Relaxed structures from a DFT study of Cr on Si's site in SiO2 (P3221)

They can include metastable forms and reference structures, such as a clean host or a free molecule. Learned potentials proposed many of the starting structures, and made any amorphous part.

A periodic cell (CrO96Si47, net moment 2 μB), relaxed in HSE06:
144
Lattice="-12.2981 4.2602 0 -2.4596 -12.7805 0 7.3788 4.2602 10.8321" pbc="T T T"
Si -8.502 -6.272 0.015
Cr -13.434 -6.223 0.001
Si -11.002 -2.025 0.001
Si -1.161 -2.005 -0.001
O -7.04 -6.011 0.634
O -2.164 -6.03 0.616
O -11.837 -5.948 0.63
O -4.63 -1.771 0.649
O -12.007 2.497 0.644
O -7.084 2.504 0.64
O -4.606 -10.288 0.65
O -9.554 -1.77 0.654
O -9.454 -6.787 1.213
O -4.602 -6.756 1.17
O -12.01 -2.52 1.157
O -7.089 -2.498 1.151
O -2.17 -2.494 1.159
O -9.544 1.767 1.153
O -4.618 1.778 1.153
O -2.16 -11.057 1.286
Si -10.917 -6.523 1.832
Si -6.058 -6.516 1.811
Si -1.17 -6.529 1.786
Si -8.537 -2.255 1.807
Si -3.625 -2.267 1.809
Si -10.998 2.003 1.8
Si -6.073 2.012 1.797
Si -3.647 -10.778 1.851
O -11.522 -7.891 2.424
O -1.693 -7.907 2.436
O -11.511 0.622 2.445
O -6.586 0.631 2.444
O -6.585 -7.894 2.45
O -9.042 -3.634 2.463
O -4.132 -3.649 2.459
O -1.734 0.628 2.475
O -1.091 -5.402 2.94
O -3.59 -9.643 2.995
O -10.861 -5.435 3.02
O -5.998 -5.403 2.976
O -3.568 -1.157 2.978
O -8.455 -1.129 2.959
O 1.37 -1.132 2.953
O -6.002 3.131 2.955
Si -7.522 -8.518 3.606
Si -2.618 -8.516 3.609
Si -9.95 -4.262 3.636
Si -5.067 -4.262 3.623
Si -0.151 -4.27 3.595
Si -7.515 0.007 3.605
Si -2.645 -0.017 3.635
Si -9.994 4.272 3.589
O -3.529 -7.357 4.246
O -1.079 -3.13 4.249
O 1.374 1.147 4.246
O -8.457 -7.38 4.255
O -10.903 -3.137 4.275
O -6.002 -3.12 4.263
O -8.449 1.146 4.253
O -3.581 1.111 4.294
O -9.058 3.65 4.744
O -1.681 -9.141 4.763
O -9 -4.866 4.791
O -4.144 -4.879 4.794
O 0.779 -4.9 4.752
O -6.578 -0.617 4.758
O -1.688 -0.637 4.773
O -4.131 3.63 4.762
Si -8.521 -6.267 5.42
Si -3.611 -6.261 5.422
Si 1.305 -6.265 5.418
Si -6.072 -1.995 5.417
Si -1.151 -2.013 5.41
Si -8.534 2.279 5.397
Si -3.631 2.254 5.43
Si 1.296 2.26 5.41
O -7.081 2.553 6.035
O -7.065 -6.057 6.067
O -2.162 -6.011 6.075
O -4.618 -1.767 6.07
O 0.301 -1.76 6.054
O -9.547 -1.743 6.073
O -2.176 2.482 6.077
O 2.747 2.499 6.063
O -4.609 -6.806 6.566
O 0.297 -6.76 6.574
O -7.086 -2.473 6.575
O -2.151 -2.515 6.569
O 2.764 -2.478 6.561
O -4.641 1.783 6.594
O 0.288 1.758 6.565
O -7.085 6.028 6.567
Si -6.061 -6.569 7.216
Si -1.152 -6.513 7.227
Si -3.604 -2.277 7.216
Si -8.537 -2.243 7.228
Si 1.312 -2.244 7.215
Si -6.105 2.032 7.206
Si -1.159 1.994 7.229
Si 3.762 2.01 7.217
O -4.106 -3.674 7.839
O -6.668 0.65 7.806
O -1.672 -7.891 7.873
O -9.048 -3.628 7.868
O 0.798 -3.624 7.863
O -1.663 0.614 7.887
O 3.252 0.632 7.874
O -4.136 4.84 7.864
O -5.97 -5.457 8.375
O -1.063 -5.394 8.384
O 3.821 -5.393 8.399
O -3.525 -1.166 8.383
O 1.382 -1.124 8.372
O -6.038 3.123 8.39
O -1.076 3.121 8.381
O 3.838 3.134 8.369
Si 2.317 -8.516 9.022
Si -5.052 -4.292 8.989
Si -0.125 -4.256 9.025
Si -2.598 -0.023 9.039
Si 2.306 0.019 9.027
Si -7.584 0.065 8.996
Si -5.078 4.244 9.031
Si -0.149 4.265 9.028
O -6.038 -3.144 9.556
O 3.763 -3.054 9.617
O 1.385 -7.381 9.676
O -1.062 -3.127 9.685
O -3.539 1.114 9.678
O 1.363 1.162 9.654
O -5.998 5.394 9.675
O -1.088 5.406 9.667
O -4.138 -4.873 10.185
O 0.817 -4.877 10.176
O -1.671 -0.643 10.205
O 3.221 -0.583 10.214
O -6.628 -0.449 10.195
O -4.148 3.611 10.185
O 5.705 3.632 10.179
O 0.78 3.652 10.195
Si 1.318 -6.259 10.831
Si 3.747 -1.978 10.822
Si 1.296 2.265 10.829
Si -1.159 6.524 10.828

A periodic cell (CrO96Si47, charge +1, net moment 1 μB), relaxed in HSE06:
144
Lattice="-12.2981 4.2602 0 -2.4596 -12.7805 0 7.3788 4.2602 10.8321" pbc="T T T"
Cr -13.435 -6.231 0
Si -3.629 -6.235 0.013
Si -10.994 -2.008 0.007
Si -1.16 -2.003 0.004
Si -8.53 2.237 0.011
O -4.62 -10.283 0.629
O -11.89 -6 0.593
O -7.06 -6.019 0.649
O -2.159 -6.033 0.629
O -4.62 -1.766 0.64
O -12.002 2.513 0.646
O -9.545 -1.762 0.656
O -7.081 2.49 0.653
O -2.179 -11.007 1.212
O -9.498 -6.795 1.162
O -4.611 -6.748 1.18
O -12.006 -2.519 1.157
O -7.08 -2.495 1.155
O -2.163 -2.495 1.165
O -9.547 1.757 1.161
O -4.614 1.766 1.155
Si -3.7 -10.766 1.846
Si -6.068 -6.514 1.822
Si -1.16 -6.521 1.801
Si -8.528 -2.252 1.807
Si -3.623 -2.265 1.804
Si -11.003 1.997 1.804
Si -6.068 1.996 1.809
Si -10.911 -6.543 1.853
O -11.543 -7.89 2.428
O -1.681 -7.911 2.434
O 0.771 -3.639 2.446
O -6.584 -7.9 2.457
O -9.041 -3.635 2.456
O -4.138 -3.645 2.451
O -6.578 0.617 2.458
O -1.702 0.621 2.462
O -3.565 -9.64 2.97
O -10.903 -5.391 2.958
O -6.009 -5.398 2.982
O -1.088 -5.408 2.962
O -8.453 -1.137 2.97
O -3.559 -1.149 2.97
O 1.37 -1.136 2.957
O -5.997 3.121 2.961
Si -7.522 -8.524 3.611
Si -2.608 -8.506 3.614
Si -5.069 -4.256 3.618
Si -0.153 -4.266 3.609
Si -9.965 -4.245 3.621
Si -7.518 0.001 3.615
Si -2.632 -0.018 3.629
Si -9.998 4.256 3.613
O -8.47 -7.384 4.243
O -3.537 -7.362 4.247
O 1.374 1.145 4.246
O -10.913 -3.122 4.265
O -6.002 -3.114 4.262
O -1.087 -3.13 4.262
O -8.455 1.144 4.253
O -3.555 1.132 4.268
O -1.681 -9.147 4.762
O -9.046 -4.888 4.774
O -4.14 -4.873 4.783
O 0.788 -4.886 4.762
O -6.592 -0.615 4.785
O -1.676 -0.63 4.769
O -9.045 3.644 4.754
O -4.138 3.634 4.777
Si -8.538 -6.275 5.413
Si -3.613 -6.253 5.416
Si 1.303 -6.258 5.42
Si -6.07 -1.997 5.42
Si -1.145 -2.005 5.414
Si -8.53 2.264 5.408
Si -3.618 2.256 5.425
Si 1.299 2.257 5.416
O 0.311 -1.756 6.05
O -7.082 -6.044 6.058
O -2.161 -6.015 6.063
O -9.542 -1.754 6.076
O -4.617 -1.762 6.073
O -7.076 2.508 6.056
O -2.163 2.491 6.066
O 2.755 2.496 6.055
O -4.616 -6.772 6.569
O 0.298 -6.758 6.575
O -7.073 -2.49 6.588
O -2.144 -2.489 6.585
O 2.77 -2.487 6.576
O -4.621 1.761 6.588
O 0.294 1.755 6.57
O -7.086 6.009 6.567
Si -6.074 -6.551 7.204
Si -1.156 -6.517 7.22
Si -8.534 -2.269 7.218
Si 1.31 -2.251 7.215
Si -3.598 -2.25 7.219
Si -6.074 2.024 7.217
Si -1.156 1.998 7.225
Si 3.76 1.996 7.215
O -1.677 -7.895 7.865
O -9.04 -3.643 7.875
O -4.105 -3.643 7.863
O 0.796 -3.637 7.852
O -6.605 0.639 7.872
O -1.673 0.617 7.875
O 3.239 0.62 7.862
O -4.13 4.864 7.871
O -5.992 -5.42 8.365
O -1.082 -5.394 8.377
O 3.849 -5.42 8.405
O -3.545 -1.149 8.398
O 1.376 -1.141 8.384
O -6.013 3.125 8.389
O -1.08 3.118 8.382
O 3.841 3.116 8.373
Si 2.312 -8.53 9.023
Si -5.012 -4.328 8.986
Si -0.138 -4.258 9.01
Si -2.601 -0.004 9.035
Si 2.303 0.009 9.024
Si -7.596 0.058 8.981
Si -5.068 4.256 9.036
Si -0.145 4.258 9.024
O -5.982 -3.134 9.625
O 1.378 -7.385 9.662
O -1.066 -3.117 9.663
O 3.784 -3.1 9.672
O -3.546 1.124 9.686
O 1.366 1.148 9.663
O -5.997 5.402 9.677
O -1.086 5.399 9.668
O -4.131 -4.889 10.198
O 0.796 -4.881 10.169
O -1.68 -0.632 10.203
O 3.236 -0.602 10.193
O -6.633 -0.519 10.238
O -4.14 3.628 10.193
O 0.787 3.646 10.188
O 5.707 3.641 10.188
Si 1.292 -6.265 10.813
Si -1.123 -2.005 10.824
Si 1.303 2.262 10.828

A periodic cell (CrO96Si47, charge -2, net moment 4 μB), relaxed in HSE06:
144
Lattice="-12.2981 4.2602 0 -2.4596 -12.7805 0 7.3788 4.2602 10.8321" pbc="T T T"
Si -5.977 -10.519 0.032
Si -8.499 -6.287 0.048
Si -11.012 -2.06 0.003
Si -6.087 -1.998 0.002
O -7.023 -6.002 0.644
O -2.161 -6.002 0.621
O -12.011 2.405 0.616
O -7.097 2.553 0.615
O -4.535 -10.358 0.697
O -9.563 -1.772 0.661
O -4.643 -1.788 0.678
O -11.734 -5.508 0.883
O -7.101 -2.514 1.141
O -4.616 1.832 1.142
O -9.442 -6.781 1.244
O -4.584 -6.761 1.153
O -11.998 -2.497 1.187
O -2.182 -2.515 1.151
O -9.533 1.776 1.165
O -2.073 -11.275 1.451
Si -6.035 -6.526 1.8
Si -1.173 -6.542 1.777
Si -8.543 -2.251 1.809
Si -3.626 -2.299 1.824
Si -10.998 2.003 1.794
Si -6.079 2.062 1.763
Si -3.519 -10.899 1.877
Si -10.914 -6.382 1.868
O -6.567 -7.906 2.431
O -1.721 -7.906 2.418
O -11.568 -7.798 2.356
O -6.585 0.671 2.404
O -4.11 -3.696 2.466
O -9.025 -3.623 2.489
O -11.483 0.624 2.481
O -1.81 0.583 2.512
O -1.084 -5.413 2.942
O -8.437 -1.103 2.94
O 1.332 -1.104 2.91
O -6.018 3.167 2.938
O -3.576 -9.711 3.019
O -5.976 -5.432 2.986
O -3.599 -1.217 3.016
O -10.656 -5.564 3.266
Si -10.041 4.346 3.485
Si -2.619 -8.561 3.584
Si -7.514 -8.503 3.592
Si -5.044 -4.298 3.64
Si -0.143 -4.288 3.602
Si -7.484 0.029 3.58
Si -9.845 -4.273 3.72
Si -2.689 -0.054 3.668
O -3.518 -7.389 4.238
O -8.402 -7.342 4.26
O -1.079 -3.152 4.256
O -10.818 -3.148 4.338
O -5.963 -3.141 4.267
O -3.636 1.061 4.339
O 1.335 1.143 4.275
O -8.395 1.162 4.263
O -9.08 3.688 4.613
O -6.515 -0.629 4.684
O -4.119 3.613 4.726
O -1.654 -9.121 4.759
O -4.141 -4.931 4.817
O 0.775 -4.924 4.767
O -1.755 -0.683 4.825
O -8.812 -4.775 4.859
Si -8.534 2.37 5.326
Si -3.599 -6.319 5.433
Si -8.454 -6.237 5.434
Si -1.199 -2.059 5.438
Si -6.058 -1.995 5.405
Si -3.666 2.24 5.432
Si 1.287 2.27 5.411
Si 1.336 -6.265 5.46
O -7.092 2.772 5.937
O -7 -6.112 6.095
O -2.159 -6.036 6.099
O -4.621 -1.771 6.091
O 0.243 -1.773 6.09
O -2.223 2.461 6.108
O 2.731 2.497 6.084
O -9.554 -1.685 6.151
O -7.113 -2.452 6.518
O 2.749 -2.375 6.486
O -7.073 6.081 6.544
O -4.578 -6.917 6.565
O 0.301 -6.789 6.581
O -2.196 -2.619 6.57
O -4.718 1.82 6.572
O 0.265 1.798 6.57
Si -6.207 2.1 7.113
Si -6.019 -6.667 7.243
Si -1.133 -6.515 7.248
Si -3.64 -2.342 7.248
Si 1.322 -2.215 7.202
Si -1.18 1.998 7.248
Si 3.777 2.033 7.212
Si -8.507 -2.212 7.281
O -6.963 0.753 7.494
O -4.155 4.733 7.832
O -1.661 -7.881 7.914
O 3.245 -7.875 7.86
O -4.182 -3.721 7.85
O 0.858 -3.599 7.881
O -1.648 0.608 7.903
O 3.298 0.649 7.884
O 1.397 -1.085 8.35
O -5.914 -5.622 8.429
O -0.993 -5.384 8.387
O -3.473 -1.211 8.383
O -6.105 3.091 8.385
O -1.088 3.14 8.39
O 3.84 3.157 8.363
O 3.868 -5.385 8.451
Si -7.483 0.122 8.915
Si 2.34 -8.508 9.027
Si -5.215 -4.27 9.012
Si -0.05 -4.255 9.047
Si 2.337 0.031 9.025
Si -5.109 4.187 9.017
Si -2.583 -0.057 9.053
Si -0.163 4.283 9.051
O -6.297 -3.23 9.411
O 3.781 -3.051 9.589
O 1.391 1.18 9.644
O 1.407 -7.392 9.71
O -1.005 -3.156 9.726
O -3.491 1.111 9.669
O -6.02 5.355 9.65
O -1.09 5.432 9.682
O -6.269 -0.176 9.833
O 0.918 -4.88 10.172
O -4.213 -4.832 10.195
O -1.616 -0.661 10.189
O 3.226 -0.586 10.215
O -4.178 3.567 10.173
O 0.764 3.649 10.214
O 5.7 3.587 10.167
Si 3.77 -1.999 10.794
Cr -6.003 -1.862 10.816
Si 6.212 2.215 10.812
Si -1.192 6.589 10.818

A periodic cell (CrO96Si47, charge -1, net moment 3 μB), relaxed in HSE06:
144
Lattice="-12.2981 4.2602 0 -2.4596 -12.7805 0 7.3788 4.2602 10.8321" pbc="T T T"
Si -13.477 -6.262 0.027
Si -8.528 -6.259 0.017
O -9.568 -1.72 0.63
O -4.633 -1.677 0.628
O -12.021 2.431 0.633
O -4.627 -10.279 0.664
O -12.025 -5.991 0.664
O -7.088 -6.021 0.69
O -2.18 -6.048 0.665
O -7.064 2.479 0.65
O -4.636 -6.8 1.136
O -7.101 -2.44 1.092
O -9.536 1.762 1.127
O -2.179 -11.005 1.205
O -9.56 -6.742 1.154
O -11.998 -2.534 1.162
O -2.184 -2.41 1.212
O -4.612 1.734 1.156
Si -3.635 -10.754 1.843
Si -11.009 -6.494 1.805
Si -6.063 -6.532 1.83
Si -1.148 -6.532 1.805
Si -8.547 -2.229 1.767
Si -3.656 -2.188 1.805
Si -10.989 1.984 1.781
Si -6.063 1.981 1.805
O -1.645 -7.918 2.448
O -9.057 -3.616 2.406
O -4.2 -3.574 2.4
O -11.519 -7.872 2.457
O -6.597 -7.902 2.484
O -11.47 0.614 2.475
O -6.575 0.601 2.455
O -1.716 0.669 2.519
O -10.937 -5.362 2.947
O -1.051 -5.397 2.946
O -8.462 -1.133 2.947
O 1.379 -1.133 2.921
O -3.566 -9.614 2.98
O -5.934 -5.415 2.977
O -3.61 -1.086 2.983
O -5.994 3.097 2.961
Si -7.565 -8.516 3.625
Si -2.595 -8.496 3.616
Si -5.018 -4.256 3.614
Si -0.122 -4.27 3.62
Si -9.976 -4.24 3.583
Si -7.511 -0.02 3.613
Si -9.993 4.255 3.594
Si -2.659 0.021 3.658
O -8.558 -7.4 4.208
O -3.474 -7.319 4.245
O -10.899 -3.094 4.242
O -5.978 -3.164 4.306
O -1.061 -3.127 4.257
O -8.43 1.127 4.267
O -3.597 1.136 4.338
O 1.358 1.112 4.26
O -9.05 -4.876 4.721
O -3.952 -4.808 4.68
O -9.059 3.618 4.744
O -1.663 -9.154 4.756
O 0.813 -4.879 4.786
O -6.589 -0.666 4.762
O -1.725 -0.649 4.789
O -4.196 3.638 4.802
Si -8.496 -6.255 5.371
Si 1.369 -6.252 5.418
Si -3.411 -6.159 5.389
Si -6.058 -2.026 5.441
Si -1.183 -2.025 5.425
Si 1.291 2.245 5.407
Si -8.54 2.253 5.415
Si -3.692 2.274 5.483
O -7.013 -6.038 5.863
O -1.861 -5.962 5.852
O -9.455 -1.748 6.016
O 0.262 -1.751 6.081
O -4.605 -1.749 6.074
O -7.114 2.503 6.113
O -2.226 2.522 6.099
O 2.738 2.467 6.064
O 2.724 -2.501 6.548
O 0.257 1.77 6.547
O -7.069 6.073 6.542
O 0.445 -6.751 6.645
O -7.045 -2.495 6.625
O -2.177 -2.548 6.582
O -4.21 -6.548 6.684
O -4.683 1.771 6.652
Cr -5.976 -6.69 7.221
Si -1.064 -6.479 7.155
Si -8.521 -2.283 7.221
Si -3.626 -2.279 7.243
Si 1.291 -2.237 7.221
Si -1.178 2.039 7.221
Si 3.786 2 7.2
Si -6.155 1.942 7.287
O -1.652 -7.839 7.791
O -9.076 -3.667 7.818
O -6.674 0.499 7.798
O -4.523 4.633 7.759
O -4.185 -3.623 7.901
O 0.803 -3.61 7.895
O 3.294 0.611 7.861
O -1.662 0.662 7.896
O -1.071 -5.368 8.33
O -1.072 3.188 8.344
O 3.781 -5.467 8.427
O -3.506 -1.138 8.379
O 1.385 -1.102 8.361
O 3.816 3.114 8.369
O -6.022 -5.467 8.58
O -6.205 2.89 8.591
Si 2.323 -8.548 9.002
Si -0.141 -4.259 9.028
Si -7.569 -0.051 9.025
Si -2.59 0.004 9.035
Si 2.344 0.012 9.017
Si -0.124 4.334 8.96
Si -5.093 -4.291 9.072
Si -5.259 4.135 9.053
O -1.053 5.453 9.641
O 1.41 -7.408 9.681
O -6.011 -3.121 9.721
O -1.065 -3.126 9.699
O 3.818 -3.144 9.657
O -3.539 1.123 9.687
O 1.424 1.169 9.654
O -6.159 5.278 9.763
O 5.729 3.594 10.137
O 0.814 3.683 10.105
O 0.779 -4.917 10.176
O -4.071 -4.809 10.235
O -6.629 -0.63 10.2
O -1.643 -0.62 10.183
O 3.238 -0.645 10.186
O -4.223 3.61 10.197
Si 1.312 -6.286 10.83
Si 3.758 -2.029 10.822
Si 6.194 2.217 10.829
Si -3.643 2.259 10.827
Si 1.31 2.313 10.785
Si -1.142 6.553 10.818

A periodic cell (CrO96Si47, charge +1, net moment 1 μB), relaxed in HSE06:
144
Lattice="-12.2981 4.2602 0 -2.4596 -12.7805 0 7.3788 4.2602 10.8321" pbc="T T T"
Cr -13.436 -6.23 -0.001
Si -3.629 -6.234 0.011
Si -10.994 -2.007 0.005
Si -1.16 -2.001 0.003
Si -8.53 2.238 0.009
O -4.62 -10.283 0.627
O -11.89 -5.998 0.591
O -7.06 -6.018 0.647
O -2.158 -6.032 0.627
O -4.62 -1.765 0.639
O -12.002 2.514 0.644
O -9.545 -1.761 0.654
O -7.081 2.491 0.652
O -2.179 -11.007 1.211
O -9.498 -6.793 1.16
O -4.61 -6.747 1.179
O -12.006 -2.517 1.155
O -7.08 -2.494 1.153
O -2.163 -2.494 1.164
O -9.547 1.758 1.16
O -4.614 1.767 1.153
Si -3.7 -10.765 1.844
Si -6.068 -6.513 1.821
Si -1.16 -6.52 1.799
Si -8.527 -2.251 1.806
Si -3.623 -2.264 1.802
Si -11.003 1.998 1.802
Si -6.068 1.997 1.807
Si -10.911 -6.542 1.851
O -11.543 -7.888 2.426
O -1.681 -7.91 2.433
O -4.138 -3.644 2.449
O 0.771 -3.637 2.444
O -6.583 -7.898 2.456
O -9.041 -3.634 2.454
O -6.578 0.619 2.457
O -1.703 0.622 2.46
O -3.565 -9.638 2.968
O -10.903 -5.39 2.956
O -6.009 -5.397 2.98
O -1.088 -5.407 2.961
O -8.453 -1.136 2.968
O -3.559 -1.148 2.968
O 1.37 -1.135 2.956
O -5.997 3.123 2.959
Si -7.522 -8.522 3.61
Si -2.608 -8.505 3.612
Si -5.069 -4.255 3.616
Si -0.153 -4.265 3.608
Si -9.965 -4.244 3.619
Si -7.518 0.002 3.613
Si -2.632 -0.017 3.627
Si -9.998 4.257 3.612
O -8.47 -7.383 4.241
O -3.537 -7.361 4.245
O 1.374 1.146 4.244
O -10.913 -3.121 4.263
O -6.002 -3.112 4.26
O -1.086 -3.129 4.26
O -8.455 1.145 4.252
O -3.555 1.133 4.266
O -1.681 -9.146 4.76
O -9.046 -4.887 4.773
O -4.14 -4.872 4.782
O 0.788 -4.884 4.761
O -6.592 -0.614 4.783
O -1.676 -0.629 4.767
O -9.044 3.645 4.753
O -4.138 3.635 4.775
Si -8.538 -6.274 5.411
Si -3.613 -6.252 5.414
Si 1.303 -6.257 5.418
Si -6.07 -1.996 5.418
Si -1.145 -2.004 5.413
Si -8.53 2.265 5.407
Si -3.618 2.257 5.423
Si 1.299 2.258 5.415
O 0.311 -1.755 6.048
O -7.082 -6.043 6.056
O -2.161 -6.014 6.062
O -9.542 -1.753 6.074
O -4.617 -1.761 6.071
O -7.076 2.509 6.055
O -2.163 2.492 6.064
O 2.755 2.498 6.053
O -4.616 -6.772 6.567
O 0.298 -6.756 6.574
O -7.073 -2.489 6.586
O -2.144 -2.488 6.584
O 2.77 -2.486 6.574
O -4.621 1.762 6.587
O 0.294 1.756 6.569
O -7.086 6.01 6.565
Si -6.075 -6.55 7.202
Si -1.156 -6.516 7.218
Si -8.534 -2.268 7.216
Si -3.598 -2.249 7.218
Si 1.31 -2.25 7.214
Si -6.074 2.025 7.216
Si -1.156 1.999 7.223
Si 3.76 1.997 7.213
O -1.677 -7.894 7.863
O -9.04 -3.642 7.873
O -4.105 -3.642 7.862
O 0.796 -3.636 7.851
O -6.604 0.64 7.871
O -1.673 0.618 7.873
O 3.239 0.621 7.86
O -4.131 4.865 7.87
O -5.992 -5.419 8.363
O -1.082 -5.393 8.375
O 3.85 -5.419 8.404
O -3.544 -1.148 8.397
O 1.376 -1.14 8.382
O -6.014 3.126 8.387
O -1.08 3.119 8.38
O 3.841 3.117 8.371
Si 2.312 -8.529 9.022
Si -5.012 -4.327 8.984
Si -0.137 -4.257 9.008
Si -2.601 -0.003 9.033
Si 2.303 0.01 9.022
Si -7.596 0.059 8.979
Si -5.068 4.258 9.034
Si -0.145 4.259 9.022
O -5.981 -3.134 9.624
O 1.378 -7.384 9.661
O -1.066 -3.116 9.661
O 3.784 -3.099 9.671
O -3.546 1.125 9.684
O 1.366 1.149 9.661
O -5.997 5.403 9.675
O -1.086 5.4 9.666
O -4.131 -4.888 10.196
O 0.796 -4.88 10.168
O -1.68 -0.631 10.201
O 3.236 -0.601 10.192
O -6.634 -0.518 10.237
O -4.14 3.629 10.191
O 0.787 3.647 10.186
O 5.707 3.642 10.187
Si 1.292 -6.264 10.812
Si -1.123 -2.004 10.822
Si 1.303 2.263 10.826

A periodic cell (CrO96Si47, net moment 2 μB), relaxed in HSE06:
144
Lattice="-12.2981 4.2602 0 -2.4596 -12.7805 0 7.3788 4.2602 10.8321" pbc="T T T"
Si -6.07 -10.533 0
Si -8.532 -6.259 0.009
Si -13.461 -6.231 0.021
Si -11 -2.019 0.009
Si -8.527 2.266 0.002
O -2.158 -6.038 0.648
O -4.63 -1.753 0.65
O -9.545 -1.746 0.637
O -12.008 2.475 0.643
O -4.619 -10.289 0.652
O -12.003 -5.988 0.65
O -7.082 -6.02 0.661
O -7.072 2.484 0.65
O -4.621 -6.77 1.148
O -7.09 -2.494 1.133
O -2.173 -2.497 1.147
O -9.543 1.758 1.148
O -2.16 -11.002 1.181
O -9.549 -6.741 1.164
O -11.989 -2.531 1.173
O -4.614 1.744 1.156
Si -3.62 -10.773 1.82
Si -11.004 -6.501 1.805
Si -6.067 -6.522 1.81
Si -1.147 -6.534 1.805
Si -8.537 -2.252 1.79
Si -3.62 -2.25 1.805
Si -10.995 1.993 1.8
Si -6.065 1.985 1.805
O -11.524 -7.882 2.446
O -1.652 -7.923 2.436
O -9.069 -3.63 2.428
O -6.59 -7.897 2.461
O -4.129 -3.627 2.462
O -11.503 0.617 2.461
O -6.582 0.607 2.453
O -1.674 0.633 2.476
O 1.376 -1.137 2.948
O -3.553 -9.647 2.972
O -10.949 -5.379 2.959
O -5.977 -5.404 2.967
O -1.07 -5.41 2.961
O -8.456 -1.144 2.958
O -3.546 -1.127 2.959
O -5.993 3.106 2.959
Si -7.537 -8.523 3.607
Si -2.59 -8.524 3.6
Si -5.053 -4.262 3.621
Si -0.145 -4.265 3.614
Si -10.009 -4.238 3.588
Si -7.52 -0.01 3.61
Si -2.617 0.005 3.625
Si -9.99 4.26 3.601
O -8.504 -7.393 4.224
O -3.495 -7.348 4.218
O -10.929 -3.093 4.242
O -5.998 -3.134 4.271
O -1.086 -3.125 4.251
O -8.454 1.132 4.251
O -3.556 1.14 4.275
O 1.369 1.127 4.26
O -9.087 -4.874 4.744
O -1.667 -9.149 4.764
O -4.114 -4.876 4.782
O 0.782 -4.873 4.787
O -6.593 -0.635 4.77
O -1.694 -0.633 4.783
O -9.051 3.631 4.751
O -4.156 3.642 4.78
Si -8.559 -6.256 5.367
Si 1.321 -6.251 5.418
Si -3.53 -6.246 5.392
Si -6.072 -2.009 5.424
Si -1.168 -2.015 5.418
Si -8.54 2.253 5.406
Si -3.636 2.264 5.431
Si 1.302 2.251 5.415
O -7.072 -5.98 5.934
O -2.062 -5.994 6.003
O -9.514 -1.756 6.045
O -4.618 -1.764 6.068
O 0.282 -1.766 6.07
O -7.093 2.496 6.068
O -2.18 2.506 6.069
O 2.757 2.482 6.06
O -4.448 -6.804 6.602
O 0.349 -6.76 6.602
O -7.071 -2.499 6.591
O -2.17 -2.526 6.574
O 2.745 -2.501 6.557
O -4.641 1.77 6.593
O 0.287 1.768 6.569
O -7.067 6.037 6.562
Cr -6.054 -6.554 7.221
Si -1.119 -6.506 7.211
Si -8.532 -2.262 7.221
Si -3.618 -2.268 7.227
Si 1.301 -2.252 7.221
Si -6.103 1.977 7.23
Si -1.163 2.016 7.221
Si 3.774 2 7.214
O -1.671 -7.876 7.848
O -6.617 0.578 7.84
O -4.18 4.711 7.84
O -9.057 -3.645 7.851
O -4.153 -3.641 7.879
O 0.795 -3.627 7.885
O -1.674 0.636 7.872
O 3.274 0.617 7.867
O -1.074 -5.389 8.373
O 3.819 -5.418 8.397
O -3.528 -1.146 8.381
O 1.389 -1.126 8.371
O -6.075 3.05 8.438
O -1.08 3.141 8.371
O 3.837 3.119 8.373
O -6.043 -5.385 8.507
Si 2.317 -8.526 9.017
Si -0.141 -4.258 9.035
Si -7.544 -0.008 9.023
Si -2.599 -0.001 9.027
Si 2.329 0.005 9.023
Si -5.123 4.195 9.05
Si -0.142 4.282 9.01
Si -5.06 -4.235 9.074
O 1.387 -7.388 9.671
O -5.993 -3.086 9.698
O -1.078 -3.126 9.69
O 3.83 -3.113 9.655
O -3.541 1.13 9.677
O 1.396 1.151 9.658
O -6.018 5.385 9.659
O -1.076 5.421 9.661
O -4.104 -4.852 10.217
O 0.788 -4.893 10.19
O -6.614 -0.602 10.2
O -1.661 -0.622 10.181
O 3.249 -0.621 10.191
O -4.187 3.613 10.224
O 0.791 3.65 10.166
O 5.713 3.628 10.17
Si 3.767 -2.007 10.827
Si 6.218 2.246 10.82
Si 1.304 2.269 10.817
